Relaxed crystal structures

Cs2Mg(SeO4)2·6H2O (P21/c), relaxed in r2SCAN:
{"group": "P2_1/c", "cell": {"a": 6.473, "b": 12.997, "c": 9.483, "beta": 106.05}, "sites": [["Cs", "4e", 0.3477, 0.1487, 0.6332], ["Mg", "2a", 0, 0, 0], ["H", "4e", 0.0108, 0.6799, 0.6488], ["H", "4e", 0.0742, 0.5939, 0.7678], ["H", "4e", 0.0908, 0.1276, 0.2326], ["H", "4e", 0.3134, 0.0942, 0.2055], ["H", "4e", 0.3333, 0.5582, 0.4017], ["H", "4e", 0.3142, 0.6351, 0.5221], ["Se", "4e", 0.2597, 0.6447, 0.1013], ["O", "4e", 0.0068, 0.1062, 0.8347], ["O", "4e", 0.0404, 0.6859, 0.1413], ["O", "4e", 0.16, 0.1061, 0.1578], ["O", "4e", 0.1974, 0.5728, 0.9531], ["O", "4e", 0.2853, 0.5632, 0.4908], ["O", "4e", 0.4068, 0.5749, 0.2384], ["O", "4e", 0.4051, 0.7439, 0.0784]]}

Cs8Mg3Sn(SeO4)8·24H2O (P-1), relaxed in r2SCAN:
{"group": "P-1", "cell": {"a": 9.897, "b": 12.963, "c": 14.696, "alpha": 108.1, "beta": 99.65, "gamma": 112.34}, "sites": [["Cs", "2i", 0.0659, 0.4314, 0.1394], ["Cs", "2i", 0.0775, 0.2135, 0.6443], ["Cs", "2i", 0.4254, 0.2864, 0.3564], ["Cs", "2i", 0.4323, 0.0659, 0.8442], ["Mg", "1a", 0, 0, 0], ["Mg", "1e", 0.5, 0.5, 0], ["Mg", "1f", 0.5, 0, 0.5], ["Sn", "1g", 0, 0.5, 0.5], ["H", "2i", 0.0086, 0.156, 0.1759], ["H", "2i", 0.0828, 0.1838, 0.9391], ["H", "2i", 0.0979, 0.0784, 0.8641], ["H", "2i", 0.1024, 0.35, 0.3518], ["H", "2i", 0.1258, 0.8583, 0.9086], ["H", "2i", 0.1791, 0.7706, 0.5783], ["H", "2i", 0.1935, 0.3969, 0.904], ["H", "2i", 0.1969, 0.5289, 0.7021], ["H", "2i", 0.2128, 0.4919, 0.3823], ["H", "2i", 0.2286, 0.9975, 0.1266], ["H", "2i", 0.2435, 0.4534, 0.6157], ["H", "2i", 0.2645, 0.7371, 0.6552], ["H", "2i", 0.2665, 0.7884, 0.3644], ["H", "2i", 0.2767, 0.51, 0.8773], ["H", "2i", 0.2852, 0.0502, 0.4068], ["H", "2i", 0.285, 0.9949, 0.5931], ["H", "2i", 0.3059, 0.1011, 0.0886], ["H", "2i", 0.334, 0.9814, 0.3218], ["H", "2i", 0.3501, 0.7568, 0.4422], ["H", "2i", 0.378, 0.6457, 0.0943], ["H", "2i", 0.4014, 0.4204, 0.1337], ["H", "2i", 0.4017, 0.1348, 0.6264], ["H", "2i", 0.4084, 0.3119, 0.0545], ["H", "2i", 0.4896, 0.3419, 0.8219], ["Se", "2i", 0.0011, 0.9071, 0.6477], ["Se", "2i", 0.1459, 0.7483, 0.1487], ["Se", "2i", 0.367, 0.7649, 0.8692], ["Se", "2i", 0.4951, 0.5995, 0.3523], ["O", "2i", 0.0274, 0.8618, 0.8962], ["O", "2i", 0.0314, 0.2926, 0.9194], ["O", "2i", 0.0713, 0.1982, 0.3088], ["O", "2i", 0.1021, 0.1139, 0.9347], ["O", "2i", 0.1048, 0.4294, 0.3622], ["O", "2i", 0.109, 0.8745, 0.5802], ["O", "2i", 0.1119, 0.0404, 0.7438], ["O", "2i", 0.135, 0.7112, 0.2457], ["O", "2i", 0.1375, 0.0866, 0.4259], ["O", "2i", 0.158, 0.4694, 0.631], ["O", "2i", 0.2133, 0.0565, 0.1035], ["O", "2i", 0.2151, 0.7107, 0.5822], ["O", "2i", 0.2173, 0.6728, 0.0769], ["O", "2i", 0.2534, 0.8977, 0.1897], ["O", "2i", 0.2535, 0.6165, 0.8289], ["O", "2i", 0.2896, 0.447, 0.8955], ["O", "2i", 0.2959, 0.8452, 0.9359], ["O", "2i", 0.3289, 0.8225, 0.4359], ["O", "2i", 0.3645, 0.4049, 0.5737], ["O", "2i", 0.3713, 0.0342, 0.3945], ["O", "2i", 0.3829, 0.6252, 0.4186], ["O", "2i", 0.3875, 0.7987, 0.7716], ["O", "2i", 0.3912, 0.0518, 0.6029], ["O", "2i", 0.3908, 0.4664, 0.255], ["O", "2i", 0.3922, 0.3839, 0.0622], ["O", "2i", 0.4345, 0.2913, 0.6877], ["O", "2i", 0.4594, 0.1981, 0.0599], ["O", "2i", 0.4732, 0.6374, 0.1054]]}

Cs8Mg4CrO4(SeO4)7·24H2O (P1), relaxed in r2SCAN:
{"group": "P1", "cell": {"a": 9.889, "b": 14.518, "c": 12.87, "alpha": 108.3, "beta": 112.27, "gamma": 100.03}, "sites": [["Cs", "1a", 0.9161, 0.8513, 0.2829], ["Cs", "1a", 0.5838, 0.1492, 0.2163], ["Cs", "1a", 0.9415, 0.3506, 0.0692], ["Cs", "1a", 0.5606, 0.6425, 0.4283], ["Cs", "1a", 0.4163, 0.8518, 0.7828], ["Cs", "1a", 0.0828, 0.1482, 0.7162], ["Cs", "1a", 0.4317, 0.3501, 0.5627], ["Cs", "1a", 0.0647, 0.6481, 0.9313], ["Mg", "1a", -0.0005, -0.001, -0.0007], ["Mg", "1a", -0.0004, 0.5007, 0.5002], ["Mg", "1a", 0.4991, -0.0007, 0.4992], ["Mg", "1a", 0.4989, 0.4993, -0.0011], ["H", "1a", 0.4886, 0.32, 0.8394], ["H", "1a", 0.0087, 0.6798, 0.6588], ["H", "1a", 0.3295, 0.8198, 0.4791], ["H", "1a", 0.168, 0.1791, 0.0175], ["H", "1a", 0.6224, 0.4061, 0.8543], ["H", "1a", 0.8744, 0.5934, 0.6435], ["H", "1a", 0.2805, 0.9056, 0.5493], ["H", "1a", 0.2183, 0.093, 0.9494], ["H", "1a", 0.5961, 0.8709, 0.3648], ["H", "1a", 0.903, 0.1278, 0.1341], ["H", "1a", 0.7716, 0.3726, 0.5046], ["H", "1a", 0.725, 0.627, 0.9922], ["H", "1a", 0.7102, 0.9042, 0.5067], ["H", "1a", 0.7881, 0.0939, 0.9923], ["H", "1a", 0.6931, 0.4071, 0.3964], ["H", "1a", 0.8058, 0.5934, 0.1004], ["H", "1a", 0.5924, 0.4428, 0.1878], ["H", "1a", 0.9116, 0.5585, 0.313], ["H", "1a", 0.8518, 0.941, 0.7543], ["H", "1a", 0.6467, 0.0579, 0.7442], ["H", "1a", 0.6018, 0.3648, 0.0785], ["H", "1a", 0.8982, 0.6354, 0.4206], ["H", "1a", 0.2632, 0.8639, 0.2853], ["H", "1a", 0.2379, 0.1326, 0.214], ["H", "1a", 0.9927, 0.3218, 0.3411], ["H", "1a", 0.5097, 0.6792, 0.1584], ["H", "1a", 0.8291, 0.8192, 0.9783], ["H", "1a", 0.6685, 0.1792, 0.5195], ["H", "1a", 0.1263, 0.4097, 0.3575], ["H", "1a", 0.3754, 0.593, 0.1431], ["H", "1a", 0.7814, 0.9054, 0.0495], ["H", "1a", 0.7167, 0.0933, 0.4485], ["H", "1a", 0.097, 0.8715, 0.8646], ["H", "1a", 0.4025, 0.1277, 0.6342], ["H", "1a", 0.2713, 0.3687, 0.0026], ["H", "1a", 0.2252, 0.6288, 0.4943], ["H", "1a", 0.2119, 0.905, 0.0065], ["H", "1a", 0.2874, 0.0942, 0.4926], ["H", "1a", 0.1919, 0.4046, 0.8963], ["H", "1a", 0.3062, 0.595, 0.6023], ["H", "1a", 0.0867, 0.4414, 0.686], ["H", "1a", 0.4097, 0.5574, 0.8122], ["H", "1a", 0.352, 0.9413, 0.2543], ["H", "1a", 0.1459, 0.0567, 0.2444], ["H", "1a", 0.0996, 0.3649, 0.5781], ["H", "1a", 0.399, 0.6351, 0.9207], ["H", "1a", 0.7628, 0.8636, 0.7852], ["H", "1a", 0.7349, 0.1349, 0.7126], ["Cr", "1a", 0.3569, 0.3528, 0.2524], ["Se", "1a", 0.1415, 0.6441, 0.2432], ["Se", "1a", 0.9951, 0.8546, 0.5978], ["Se", "1a", 0.5041, 0.1452, 0.9013], ["Se", "1a", 0.8561, 0.3549, 0.7549], ["Se", "1a", 0.6404, 0.6435, 0.7418], ["Se", "1a", 0.4972, 0.8551, 0.0982], ["Se", "1a", 0.0023, 0.1452, 0.4006], ["O", "1a", 0.8668, 0.8929, 0.0323], ["O", "1a", 0.6312, 0.1054, 0.4658], ["O", "1a", 0.0281, 0.3958, 0.3619], ["O", "1a", 0.4733, 0.6054, 0.1384], ["O", "1a", 0.2475, 0.3118, 0.1023], ["O", "1a", 0.2517, 0.6856, 0.3938], ["O", "1a", 0.0651, 0.8136, 0.707], ["O", "1a", 0.4336, 0.1858, 0.7917], ["O", "1a", 0.6038, 0.8925, 0.4475], ["O", "1a", 0.8946, 0.1055, 0.0512], ["O", "1a", 0.7865, 0.3941, 0.4438], ["O", "1a", 0.7114, 0.6057, 0.0537], ["O", "1a", 0.7869, 0.4269, 0.8337], ["O", "1a", 0.7092, 0.5715, 0.6626], ["O", "1a", 0.1362, 0.9262, 0.5901], ["O", "1a", 0.3634, 0.0736, 0.9093], ["O", "1a", 0.6069, 0.4366, 0.115], ["O", "1a", 0.8934, 0.5637, 0.3841], ["O", "1a", 0.8287, 0.9356, 0.8203], ["O", "1a", 0.6696, 0.0628, 0.6781], ["O", "1a", 0.5338, 0.4234, 0.2943], ["O", "1a", 0.9644, 0.5736, 0.2026], ["O", "1a", 0.889, 0.925, 0.6283], ["O", "1a", 0.6106, 0.0751, 0.8709], ["O", "1a", 0.3673, 0.2545, 0.2875], ["O", "1a", 0.1294, 0.7429, 0.208], ["O", "1a", 0.8828, 0.7554, 0.464], ["O", "1a", 0.6164, 0.2446, 0.0349], ["O", "1a", 0.3664, 0.8936, 0.5326], ["O", "1a", 0.1323, 0.1048, 0.9661], ["O", "1a", 0.5245, 0.3937, 0.8591], ["O", "1a", 0.9725, 0.606, 0.6389], ["O", "1a", 0.7458, 0.3136, 0.6044], ["O", "1a", 0.7513, 0.6849, 0.8922], ["O", "1a", 0.5658, 0.8135, 0.2071], ["O", "1a", 0.9349, 0.1872, 0.2919], ["O", "1a", 0.1052, 0.893, 0.9475], ["O", "1a", 0.394, 0.1059, 0.5512], ["O", "1a", 0.2867, 0.3928, 0.9435], ["O", "1a", 0.2118, 0.6074, 0.5557], ["O", "1a", 0.2845, 0.4224, 0.3293], ["O", "1a", 0.2119, 0.5724, 0.1652], ["O", "1a", 0.6389, 0.9272, 0.0917], ["O", "1a", 0.8598, 0.0731, 0.4062], ["O", "1a", 0.1051, 0.4367, 0.6151], ["O", "1a", 0.3923, 0.5631, 0.8837], ["O", "1a", 0.3287, 0.936, 0.3202], ["O", "1a", 0.1696, 0.0612, 0.1784], ["O", "1a", 0.0335, 0.4248, 0.7953], ["O", "1a", 0.4633, 0.5734, 0.7018], ["O", "1a", 0.3901, 0.925, 0.1281], ["O", "1a", 0.1095, 0.0753, 0.3712], ["O", "1a", 0.8679, 0.2558, 0.7897], ["O", "1a", 0.6283, 0.7425, 0.7068], ["O", "1a", 0.386, 0.7561, 0.964], ["O", "1a", 0.1131, 0.244, 0.535]]}

K2CrO4 (Pnma), no spin, relaxed in r2SCAN:
{"group": "Pnma", "cell": {"a": 7.634, "b": 5.86, "c": 10.344}, "sites": [["K", "4c", 0.6636, 0.25, 0.4159], ["K", "4c", 0.988, 0.25, 0.6979], ["Cr", "4c", 0.2285, 0.25, 0.4216], ["O", "4c", 0.0143, 0.25, 0.4194], ["O", "4c", 0.301, 0.25, 0.5715], ["O", "8d", 0.3032, 0.4784, 0.3482]]}

Cs8Mg3Hg(SeO4)8·24H2O (P-1), relaxed in r2SCAN:
{"group": "P-1", "cell": {"a": 9.898, "b": 12.936, "c": 14.606, "alpha": 108.22, "beta": 99.82, "gamma": 112.13}, "sites": [["Cs", "2i", 0.0684, 0.9341, 0.646], ["Cs", "2i", 0.0866, 0.7187, 0.1522], ["Cs", "2i", 0.4228, 0.7893, 0.8564], ["Cs", "2i", 0.4315, 0.5689, 0.3546], ["Mg", "1a", 0, 0, 0], ["Mg", "1e", 0.5, 0.5, 0], ["Mg", "1f", 0.5, 0, 0.5], ["Hg", "1g", 0, 0.5, 0.5], ["H", "2i", 0.0088, 0.6718, 0.693], ["H", "2i", 0.0948, 0.6879, 0.4311], ["H", "2i", 0.1011, 0.8678, 0.8755], ["H", "2i", 0.1049, 0.5781, 0.354], ["H", "2i", 0.1254, 0.3406, 0.3929], ["H", "2i", 0.145, 0.2434, 0.0562], ["H", "2i", 0.1683, 0.0208, 0.1796], ["H", "2i", 0.1927, 0.8992, 0.406], ["H", "2i", 0.2124, 0.008, 0.905], ["H", "2i", 0.2169, 0.9494, 0.095], ["H", "2i", 0.2325, 0.213, 0.1343], ["H", "2i", 0.2435, 0.4975, 0.6408], ["H", "2i", 0.2656, 0.2871, 0.8647], ["H", "2i", 0.2738, 0.0073, 0.3732], ["H", "2i", 0.2833, 0.5507, 0.9072], ["H", "2i", 0.2846, 0.4902, 0.0914], ["H", "2i", 0.3225, 0.6085, 0.6098], ["H", "2i", 0.3331, 0.4805, 0.8221], ["H", "2i", 0.3555, 0.2559, 0.9402], ["H", "2i", 0.3763, 0.1438, 0.5925], ["H", "2i", 0.3996, 0.6313, 0.1273], ["H", "2i", 0.4017, 0.9239, 0.6361], ["H", "2i", 0.4101, 0.815, 0.5588], ["H", "2i", 0.4901, 0.8403, 0.3217], ["Se", "2i", 0.0017, 0.6026, 0.863], ["Se", "2i", 0.1445, 0.2431, 0.6463], ["Se", "2i", 0.3576, 0.2549, 0.3539], ["Se", "2i", 0.4979, 0.1004, 0.8531], ["O", "2i", 0.0221, 0.3367, 0.3778], ["O", "2i", 0.031, 0.7916, 0.4211], ["O", "2i", 0.0732, 0.7118, 0.8232], ["O", "2i", 0.1047, 0.367, 0.0672], ["O", "2i", 0.1073, 0.9495, 0.8951], ["O", "2i", 0.1114, 0.529, 0.2361], ["O", "2i", 0.1288, 0.6248, 0.4277], ["O", "2i", 0.1309, 0.2075, 0.7443], ["O", "2i", 0.1323, 0.9679, 0.1065], ["O", "2i", 0.14, 0.591, 0.9322], ["O", "2i", 0.1681, 0.1782, 0.0627], ["O", "2i", 0.209, 0.1619, 0.5728], ["O", "2i", 0.2357, 0.567, 0.6311], ["O", "2i", 0.2462, 0.1061, 0.3142], ["O", "2i", 0.2597, 0.3915, 0.6883], ["O", "2i", 0.2879, 0.947, 0.3955], ["O", "2i", 0.293, 0.3356, 0.4282], ["O", "2i", 0.3321, 0.3217, 0.9357], ["O", "2i", 0.3594, 0.9046, 0.0752], ["O", "2i", 0.3656, 0.2896, 0.2551], ["O", "2i", 0.3692, 0.5343, 0.8949], ["O", "2i", 0.3892, 0.9668, 0.7556], ["O", "2i", 0.3897, 0.1287, 0.9223], ["O", "2i", 0.3914, 0.549, 0.1048], ["O", "2i", 0.394, 0.8866, 0.5644], ["O", "2i", 0.4355, 0.7914, 0.1886], ["O", "2i", 0.4651, 0.7065, 0.5793], ["O", "2i", 0.4743, 0.1394, 0.605]]}

Cs8Mg4(TeO4)(SeO4)7·24H2O (P1), relaxed in r2SCAN:
{"group": "P1", "cell": {"a": 9.918, "b": 14.546, "c": 12.894, "alpha": 108.57, "beta": 112.04, "gamma": 99.78}, "sites": [["Cs", "1a", 0.9161, 0.8513, 0.2829], ["Cs", "1a", 0.5893, 0.1473, 0.2205], ["Cs", "1a", 0.9214, 0.3532, 0.0658], ["Cs", "1a", 0.5686, 0.6575, 0.4373], ["Cs", "1a", 0.4155, 0.8525, 0.7846], ["Cs", "1a", 0.0829, 0.1501, 0.7189], ["Cs", "1a", 0.4331, 0.351, 0.5729], ["Cs", "1a", 0.065, 0.6493, 0.9329], ["Mg", "1a", -0.0023, -0.0008, 0.0008], ["Mg", "1a", -0.0006, 0.502, 0.5016], ["Mg", "1a", 0.4999, 0.0017, 0.5027], ["Mg", "1a", 0.4998, 0.5015, 0.0004], ["H", "1a", 0.4905, 0.3212, 0.8425], ["H", "1a", 0.0097, 0.682, 0.6607], ["H", "1a", 0.3294, 0.8219, 0.4813], ["H", "1a", 0.1586, 0.1776, 0.0128], ["H", "1a", 0.6243, 0.4068, 0.8568], ["H", "1a", 0.876, 0.5961, 0.6454], ["H", "1a", 0.2827, 0.9088, 0.5526], ["H", "1a", 0.2137, 0.0918, 0.9492], ["H", "1a", 0.5994, 0.8752, 0.368], ["H", "1a", 0.903, 0.1284, 0.1368], ["H", "1a", 0.7717, 0.3763, 0.5084], ["H", "1a", 0.7253, 0.6283, 0.993], ["H", "1a", 0.7141, 0.909, 0.5093], ["H", "1a", 0.7875, 0.0955, 0.996], ["H", "1a", 0.6968, 0.4119, 0.401], ["H", "1a", 0.806, 0.5955, 0.1014], ["H", "1a", 0.5978, 0.4486, 0.1904], ["H", "1a", 0.9159, 0.5618, 0.3167], ["H", "1a", 0.8524, 0.9417, 0.757], ["H", "1a", 0.6454, 0.0609, 0.748], ["H", "1a", 0.598, 0.3664, 0.0791], ["H", "1a", 0.9015, 0.6385, 0.4238], ["H", "1a", 0.2669, 0.8657, 0.2891], ["H", "1a", 0.2375, 0.1307, 0.2157], ["H", "1a", 0.9857, 0.3221, 0.342], ["H", "1a", 0.5089, 0.6812, 0.1602], ["H", "1a", 0.8278, 0.8197, 0.9792], ["H", "1a", 0.6685, 0.1816, 0.5228], ["H", "1a", 0.1181, 0.4094, 0.3572], ["H", "1a", 0.3764, 0.5948, 0.1455], ["H", "1a", 0.7796, 0.9058, 0.0504], ["H", "1a", 0.7177, 0.0953, 0.4533], ["H", "1a", 0.0976, 0.8728, 0.8665], ["H", "1a", 0.4001, 0.1282, 0.6367], ["H", "1a", 0.2683, 0.3712, 0.0006], ["H", "1a", 0.2255, 0.6273, 0.4945], ["H", "1a", 0.2105, 0.9058, 0.0078], ["H", "1a", 0.2865, 0.0948, 0.4954], ["H", "1a", 0.1941, 0.4081, 0.8956], ["H", "1a", 0.3055, 0.5933, 0.6014], ["H", "1a", 0.0862, 0.4425, 0.6861], ["H", "1a", 0.4131, 0.5602, 0.8148], ["H", "1a", 0.3539, 0.9429, 0.2577], ["H", "1a", 0.1428, 0.056, 0.2452], ["H", "1a", 0.0989, 0.3657, 0.5784], ["H", "1a", 0.3998, 0.6366, 0.9229], ["H", "1a", 0.7627, 0.8646, 0.7873], ["H", "1a", 0.7338, 0.1368, 0.7155], ["Te", "1a", 0.3541, 0.3576, 0.2564], ["Se", "1a", 0.1441, 0.646, 0.246], ["Se", "1a", 0.9978, 0.8577, 0.6001], ["Se", "1a", 0.4993, 0.1454, 0.9036], ["Se", "1a", 0.8563, 0.3566, 0.7568], ["Se", "1a", 0.6414, 0.6449, 0.744], ["Se", "1a", 0.4962, 0.8558, 0.1], ["Se", "1a", 0.0027, 0.1454, 0.4034], ["O", "1a", 0.8649, 0.8934, 0.0332], ["O", "1a", 0.6324, 0.1076, 0.4704], ["O", "1a", 0.0183, 0.3952, 0.3595], ["O", "1a", 0.4733, 0.6075, 0.1399], ["O", "1a", 0.2292, 0.3117, 0.0913], ["O", "1a", 0.252, 0.6884, 0.3963], ["O", "1a", 0.0666, 0.8159, 0.7081], ["O", "1a", 0.4325, 0.1872, 0.7953], ["O", "1a", 0.6078, 0.8969, 0.4508], ["O", "1a", 0.8936, 0.1065, 0.0536], ["O", "1a", 0.7883, 0.3975, 0.4482], ["O", "1a", 0.7116, 0.607, 0.0543], ["O", "1a", 0.7887, 0.4291, 0.8372], ["O", "1a", 0.7101, 0.5735, 0.6638], ["O", "1a", 0.138, 0.9299, 0.5933], ["O", "1a", 0.3578, 0.0717, 0.9075], ["O", "1a", 0.6089, 0.4394, 0.1155], ["O", "1a", 0.8967, 0.5668, 0.3872], ["O", "1a", 0.8286, 0.9362, 0.8224], ["O", "1a", 0.668, 0.0653, 0.6816], ["O", "1a", 0.5475, 0.4362, 0.301], ["O", "1a", 0.9668, 0.5781, 0.2056], ["O", "1a", 0.8901, 0.9268, 0.6307], ["O", "1a", 0.6096, 0.0777, 0.8754], ["O", "1a", 0.3725, 0.2487, 0.2942], ["O", "1a", 0.1349, 0.7445, 0.2099], ["O", "1a", 0.8878, 0.7591, 0.466], ["O", "1a", 0.6054, 0.2441, 0.0382], ["O", "1a", 0.3676, 0.8957, 0.5353], ["O", "1a", 0.1271, 0.1031, 0.9649], ["O", "1a", 0.5269, 0.3947, 0.8618], ["O", "1a", 0.974, 0.6085, 0.6414], ["O", "1a", 0.745, 0.3157, 0.6072], ["O", "1a", 0.7523, 0.6858, 0.8937], ["O", "1a", 0.5658, 0.8151, 0.209], ["O", "1a", 0.9364, 0.1868, 0.2946], ["O", "1a", 0.1044, 0.8932, 0.9488], ["O", "1a", 0.3927, 0.107, 0.5542], ["O", "1a", 0.2876, 0.3961, 0.9435], ["O", "1a", 0.212, 0.6064, 0.5559], ["O", "1a", 0.2817, 0.4361, 0.3488], ["O", "1a", 0.2138, 0.5723, 0.169], ["O", "1a", 0.6366, 0.9273, 0.0925], ["O", "1a", 0.8603, 0.0744, 0.4092], ["O", "1a", 0.1058, 0.4378, 0.6158], ["O", "1a", 0.3943, 0.5648, 0.8854], ["O", "1a", 0.3318, 0.9376, 0.3239], ["O", "1a", 0.1656, 0.0603, 0.1789], ["O", "1a", 0.0321, 0.4257, 0.7952], ["O", "1a", 0.4658, 0.5752, 0.7051], ["O", "1a", 0.3892, 0.9257, 0.13], ["O", "1a", 0.1093, 0.0748, 0.3742], ["O", "1a", 0.8679, 0.2576, 0.7911], ["O", "1a", 0.6289, 0.7444, 0.7107], ["O", "1a", 0.3859, 0.7567, 0.9664], ["O", "1a", 0.1122, 0.2443, 0.5372]]}

Cs8PbMg3(SeO4)8·24H2O (P-1), relaxed in r2SCAN:
{"group": "P-1", "cell": {"a": 9.91, "b": 12.982, "c": 14.719, "alpha": 64, "beta": 80.37, "gamma": 67.57}, "sites": [["Cs", "2i", 0.1325, 0.4348, 0.3434], ["Cs", "2i", 0.1338, 0.9316, 0.361], ["Cs", "2i", 0.3606, 0.2133, 0.8572], ["Cs", "2i", 0.3646, 0.713, 0.8565], ["Pb", "1a", 0, 0, 0], ["Mg", "1c", 0, 0.5, 0], ["Mg", "1f", 0.5, 0, 0.5], ["Mg", "1h", 0.5, 0.5, 0.5], ["H", "2i", 0.0222, 0.7114, 0.8641], ["H", "2i", 0.0287, 0.2407, 0.8435], ["H", "2i", 0.0901, 0.7252, 0.0802], ["H", "2i", 0.0925, 0.2568, 0.0581], ["H", "2i", 0.1473, 0.5184, 0.822], ["H", "2i", 0.1721, 0.0289, 0.7957], ["H", "2i", 0.2103, 0.5047, 0.0932], ["H", "2i", 0.2243, 0.9891, 0.1204], ["H", "2i", 0.2325, 0.1457, 0.4059], ["H", "2i", 0.2325, 0.3651, 0.1266], ["H", "2i", 0.2325, 0.6413, 0.4088], ["H", "2i", 0.256, 0.8472, 0.1508], ["H", "2i", 0.2645, 0.4502, 0.9067], ["H", "2i", 0.2674, 0.0098, 0.6222], ["H", "2i", 0.2696, 0.5016, 0.6265], ["H", "2i", 0.2938, 0.9531, 0.8822], ["H", "2i", 0.2956, 0.3985, 0.5881], ["H", "2i", 0.2971, 0.8964, 0.5961], ["H", "2i", 0.3521, 0.1582, 0.3223], ["H", "2i", 0.3529, 0.6552, 0.3245], ["H", "2i", 0.3982, 0.6837, 0.561], ["H", "2i", 0.4036, 0.1882, 0.554], ["H", "2i", 0.4808, 0.421, 0.3645], ["H", "2i", 0.4814, 0.9201, 0.3665], ["Se", "2i", 0.1028, 0.2653, 0.6296], ["Se", "2i", 0.1029, 0.7513, 0.649], ["Se", "2i", 0.3946, 0.0997, 0.1483], ["Se", "2i", 0.407, 0.5916, 0.1484], ["O", "2i", 0.0062, 0.2155, 0.9162], ["O", "2i", 0.0061, 0.3226, 0.0644], ["O", "2i", 0.0443, 0.1733, 0.4221], ["O", "2i", 0.049, 0.6547, 0.4361], ["O", "2i", 0.0777, 0.7881, 0.7459], ["O", "2i", 0.0911, 0.299, 0.727], ["O", "2i", 0.1376, 0.1169, 0.6698], ["O", "2i", 0.1449, 0.6019, 0.6898], ["O", "2i", 0.1607, 0.4482, 0.1026], ["O", "2i", 0.1626, 0.4658, 0.8946], ["O", "2i", 0.1792, 0.9265, 0.1401], ["O", "2i", 0.1924, 0.9695, 0.8668], ["O", "2i", 0.2387, 0.3025, 0.5582], ["O", "2i", 0.2386, 0.7926, 0.5804], ["O", "2i", 0.2567, 0.1247, 0.0826], ["O", "2i", 0.2665, 0.6249, 0.081], ["O", "2i", 0.3344, 0.6376, 0.3965], ["O", "2i", 0.3359, 0.1372, 0.3949], ["O", "2i", 0.3432, 0.9465, 0.6046], ["O", "2i", 0.3436, 0.4428, 0.6034], ["O", "2i", 0.3557, 0.2089, 0.1882], ["O", "2i", 0.3752, 0.6964, 0.1922], ["O", "2i", 0.4246, 0.9664, 0.2454], ["O", "2i", 0.4287, 0.4584, 0.2443], ["O", "2i", 0.4485, 0.4147, 0.9251], ["O", "2i", 0.4614, 0.9037, 0.9262], ["O", "2i", 0.4873, 0.614, 0.5653], ["O", "2i", 0.4913, 0.1161, 0.5621]]}
